Relaxed structures: Pm-3m TiTc(100) on P63/mmc Ru(10-10)

6 cells of TiTc(100) on 5 of Ru(10-10), with [012] along [2-423]; the film is strained by +3.0% and −2.3% in the plane and +0.0% along its normal. The learned potential PET-MAD placed the film on the substrate, for up to three pairs of terminations. DFT then relaxed up to 6 Å on each side of the interface, with the rest of the substrate held and the rest of the film rigid, and the same atoms of each slab alone.

The interface (50 Ru, 24 Tc and 24 Ti atoms), relaxed in r2SCAN+rVV10:
98
Lattice="-5.3983 4.2669 0 -2.6992 -8.5338 0 0 0 35.84" pbc="T T F"
Ru -5.397 -5.338 6.785
Ru -2.698 -5.338 6.785
Ru -5.397 -1.071 6.785
Ru -2.698 -1.071 6.785
Ru -5.397 3.196 6.785
Ru -6.746 -3.204 7.447
Ru -4.047 -3.204 7.447
Ru -1.348 -3.204 7.447
Ru -4.047 1.063 7.447
Ru -1.348 1.063 7.447
Ru -4.05 -5.335 8.97
Ru -6.749 -1.068 8.97
Ru -4.05 -1.068 8.97
Ru -1.35 -1.068 8.97
Ru -4.05 3.199 8.97
Ru -2.699 -7.469 9.74
Ru -5.399 -3.202 9.74
Ru -2.699 -3.202 9.74
Ru -5.399 1.065 9.74
Ru -2.699 1.065 9.74
Ru -5.399 -5.334 11.324
Ru -2.7 -5.334 11.324
Ru -5.399 -1.067 11.324
Ru -2.7 -1.067 11.324
Ru -5.399 3.2 11.324
Ru -6.747 -3.197 12.081
Ru -4.051 -3.193 12.081
Ru -1.35 -3.201 12.098
Ru -4.048 1.058 12.082
Ru -1.351 1.062 12.081
Ru -4.032 -5.321 13.645
Ru -4.067 3.185 13.646
Ru -6.76 -1.053 13.67
Ru -4.05 -1.068 13.676
Ru -1.338 -1.083 13.67
Ru -2.7 -7.468 14.423
Ru -5.406 -3.192 14.397
Ru -2.719 -3.2 14.424
Ru -5.381 1.064 14.426
Ru -2.692 1.057 14.395
Ru -5.398 -5.336 15.84
Ru -2.681 -5.31 15.97
Ru -5.386 -1.074 16.014
Ru -2.713 -1.059 16.009
Ru -5.418 3.173 15.972
Ru -4.041 -7.321 16.672
Ru -6.755 -3.352 16.668
Ru -1.358 -3.198 16.701
Ru -4.152 -3.235 16.83
Ru -3.94 1.097 16.829
Tc -5.39 -5.332 18.349
Tc -4.042 -1.067 18.384
Tc -6.52 -1.933 18.523
Tc -1.561 -0.221 18.522
Tc -2.575 -4.161 18.607
Tc -5.507 1.995 18.607
Ti -3.42 -6.122 20.024
Ti -7.361 -4.566 20.022
Ti -4.705 -3.228 20.029
Ti -3.376 1.079 20.029
Ti -2.096 -1.875 20.25
Ti -5.985 -0.279 20.254
Tc -5.391 -5.344 21.535
Tc -6.735 -2.501 21.541
Tc -1.347 0.347 21.539
Tc -2.713 -3.939 21.616
Tc -4.04 -1.077 21.632
Tc -5.368 1.785 21.616
Ti -3.367 -6.061 23.114
Ti -7.413 -4.628 23.113
Ti -4.728 -3.223 23.127
Ti -3.353 1.068 23.127
Ti -2.018 -1.784 23.178
Ti -6.063 -0.371 23.18
Tc -5.39 -5.344 24.688
Tc -2.691 -3.921 24.688
Tc -6.739 -2.499 24.688
Tc -4.04 -1.077 24.688
Tc -1.341 0.346 24.688
Tc -5.39 1.768 24.688
Ti -3.364 -6.053 26.177
Ti -7.413 -4.631 26.177
Ti -4.713 -3.208 26.177
Ti -2.014 -1.786 26.177
Ti -6.063 -0.364 26.177
Ti -3.364 1.059 26.177
Tc -5.386 -5.343 27.815
Tc -2.687 -3.921 27.815
Tc -6.736 -2.499 27.815
Tc -4.036 -1.076 27.815
Tc -1.337 0.346 27.815
Tc -5.386 1.768 27.815
Ti -3.359 -6.056 29.099
Ti -7.408 -4.634 29.099
Ti -4.709 -3.211 29.099
Ti -2.01 -1.789 29.099
Ti -6.058 -0.367 29.099
Ti -3.359 1.055 29.099

The strained slab of Pm-3m TiTc(100) alone (24 Tc and 24 Ti atoms), relaxed in r2SCAN+rVV10:
48
Lattice="-5.3983 4.2669 0 -2.6992 -8.5338 0 0 0 24" pbc="T T F"
Tc -5.399 -5.339 6.759
Tc -3.051 -4.255 6.751
Tc -6.361 -2.203 6.753
Tc -4.049 -1.057 6.76
Tc -1.709 0.021 6.75
Tc -5.005 2.056 6.752
Ti -3.375 -6.102 8.261
Ti -7.41 -4.597 8.26
Ti -4.712 -3.213 8.328
Ti -2.026 -1.834 8.258
Ti -6.061 -0.329 8.263
Ti -3.362 1.055 8.334
Tc -5.39 -5.349 9.808
Tc -2.707 -3.953 9.764
Tc -6.723 -2.479 9.765
Tc -4.04 -1.083 9.808
Tc -1.357 0.313 9.764
Tc -5.374 1.789 9.765
Ti -3.361 -6.07 11.325
Ti -7.418 -4.629 11.325
Ti -4.715 -3.216 11.339
Ti -2.012 -1.803 11.325
Ti -6.069 -0.362 11.325
Ti -3.365 1.051 11.34
Tc -5.389 -5.349 12.879
Tc -2.69 -3.927 12.879
Tc -6.738 -2.505 12.879
Tc -4.039 -1.083 12.879
Tc -1.34 0.34 12.879
Tc -5.389 1.762 12.879
Ti -3.363 -6.059 14.368
Ti -7.412 -4.636 14.368
Ti -4.712 -3.214 14.368
Ti -2.013 -1.792 14.368
Ti -6.062 -0.37 14.368
Ti -3.363 1.053 14.368
Tc -5.385 -5.349 16.006
Tc -2.686 -3.927 16.006
Tc -6.735 -2.504 16.006
Tc -4.035 -1.082 16.006
Tc -1.336 0.34 16.006
Tc -5.385 1.763 16.006
Ti -3.358 -6.062 17.29
Ti -7.407 -4.64 17.29
Ti -4.708 -3.217 17.29
Ti -2.009 -1.795 17.29
Ti -6.057 -0.373 17.29
Ti -3.358 1.05 17.29

The interface (50 Ru, 24 Tc and 24 Ti atoms), relaxed in r2SCAN+rVV10:
98
Lattice="-5.3983 4.2669 0 -2.6992 -8.5338 0 0 0 35.84" pbc="T T F"
Ru -5.397 -5.338 6.778
Ru -2.698 -5.338 6.778
Ru -5.397 -1.071 6.778
Ru -2.698 -1.071 6.778
Ru -5.397 3.196 6.778
Ru -6.746 -3.204 7.44
Ru -4.047 -3.204 7.44
Ru -1.348 -3.204 7.44
Ru -4.047 1.063 7.44
Ru -1.348 1.063 7.44
Ru -4.05 -5.335 8.963
Ru -6.749 -1.068 8.963
Ru -4.05 -1.068 8.963
Ru -1.35 -1.068 8.963
Ru -4.05 3.199 8.963
Ru -2.699 -7.469 9.733
Ru -5.399 -3.202 9.733
Ru -2.699 -3.202 9.733
Ru -5.399 1.065 9.733
Ru -2.699 1.065 9.733
Ru -5.399 -5.334 11.317
Ru -2.7 -5.334 11.317
Ru -5.399 -1.067 11.317
Ru -2.7 -1.067 11.317
Ru -5.399 3.2 11.317
Ru -4.047 -7.46 12.079
Ru -6.75 -3.209 12.079
Ru -4.053 -3.21 12.081
Ru -1.349 -3.201 12.087
Ru -4.046 1.076 12.082
Ru -6.742 -1.09 13.643
Ru -4.047 -1.068 13.635
Ru -1.361 -1.047 13.645
Ru -6.741 -5.326 13.685
Ru -4.055 -5.346 13.684
Ru -2.699 -7.47 14.422
Ru -5.405 -3.221 14.43
Ru -2.684 -3.211 14.36
Ru -5.414 1.073 14.358
Ru -2.693 1.083 14.435
Ru -2.709 -5.334 15.936
Ru -5.394 -1.071 15.88
Ru -2.7 -1.067 15.894
Ru -5.394 3.192 15.937
Ru -5.392 -5.336 16.105
Ru -3.982 -3.172 16.656
Ru -4.124 1.061 16.665
Ru -1.351 -3.221 16.759
Ru -6.719 -3.071 16.828
Ru -1.364 0.918 16.824
Ti -3.268 -5.914 18.448
Ti -2.226 -1.613 18.428
Ti -5.781 -0.602 18.402
Ti -4.752 3.694 18.436
Ti -3.201 1.148 18.746
Ti -4.826 -3.386 18.754
Tc -2.608 -3.927 19.931
Tc -5.412 1.709 19.921
Tc -6.745 -2.549 20.014
Tc -1.274 0.332 20.017
Tc -5.362 -5.38 20.113
Tc -4.012 -1.116 20.108
Ti -1.99 -1.834 21.535
Ti -6.032 -0.386 21.529
Ti -3.299 -6.071 21.556
Ti -7.423 -4.682 21.553
Ti -4.699 -3.257 21.634
Ti -3.325 1.036 21.63
Tc -5.36 -5.377 23.129
Tc -2.656 -3.957 23.093
Tc -6.711 -2.529 23.112
Tc -4.01 -1.108 23.121
Tc -1.31 0.309 23.112
Tc -5.365 1.736 23.091
Ti -3.336 -6.089 24.631
Ti -7.385 -4.666 24.631
Ti -4.686 -3.244 24.631
Ti -1.987 -1.822 24.631
Ti -6.035 -0.399 24.631
Ti -3.336 1.023 24.631
Tc -5.356 -5.376 26.195
Tc -2.657 -3.954 26.195
Tc -6.706 -2.531 26.195
Tc -4.007 -1.109 26.195
Tc -1.308 0.313 26.195
Tc -5.356 1.736 26.195
Ti -3.33 -6.085 27.735
Ti -7.378 -4.663 27.735
Ti -4.679 -3.241 27.735
Ti -1.98 -1.818 27.735
Ti -6.029 -0.396 27.735
Ti -3.33 1.026 27.735
Tc -5.354 -5.373 29.075
Tc -2.655 -3.951 29.075
Tc -6.704 -2.529 29.075
Tc -4.004 -1.106 29.075
Tc -1.305 0.316 29.075
Tc -5.354 1.738 29.075

The strained slab of Pm-3m TiTc(100) alone (24 Tc and 24 Ti atoms), relaxed in r2SCAN+rVV10:
48
Lattice="-5.3983 4.2669 0 -2.6992 -8.5338 0 0 0 24" pbc="T T F"
Ti -3.332 -6.1 6.75
Ti -7.38 -4.678 6.75
Ti -4.681 -3.256 6.75
Ti -1.982 -1.833 6.75
Ti -6.031 -0.411 6.75
Ti -3.332 1.011 6.75
Tc -5.358 -5.389 8.073
Tc -2.659 -3.966 8.073
Tc -6.707 -2.544 8.073
Tc -4.008 -1.122 8.073
Tc -1.309 0.301 8.073
Tc -5.358 1.723 8.073
Ti -3.334 -6.099 9.716
Ti -7.383 -4.677 9.716
Ti -4.684 -3.255 9.716
Ti -1.985 -1.832 9.716
Ti -6.034 -0.41 9.716
Ti -3.334 1.012 9.716
Tc -5.36 -5.389 11.221
Tc -2.66 -3.966 11.221
Tc -6.709 -2.544 11.221
Tc -4.01 -1.122 11.221
Tc -1.311 0.301 11.221
Tc -5.36 1.723 11.221
Ti -3.336 -6.1 12.754
Ti -7.385 -4.678 12.754
Ti -4.686 -3.256 12.754
Ti -1.987 -1.833 12.754
Ti -6.036 -0.411 12.754
Ti -3.336 1.011 12.754
Tc -5.356 -5.388 14.318
Tc -2.657 -3.965 14.318
Tc -6.706 -2.543 14.318
Tc -4.007 -1.121 14.318
Tc -1.308 0.302 14.318
Tc -5.356 1.724 14.318
Ti -3.33 -6.097 15.858
Ti -7.379 -4.675 15.858
Ti -4.679 -3.252 15.858
Ti -1.98 -1.83 15.858
Ti -6.029 -0.408 15.858
Ti -3.33 1.015 15.858
Tc -5.354 -5.385 17.199
Tc -2.655 -3.962 17.199
Tc -6.704 -2.54 17.199
Tc -4.004 -1.118 17.199
Tc -1.305 0.305 17.199
Tc -5.354 1.727 17.199
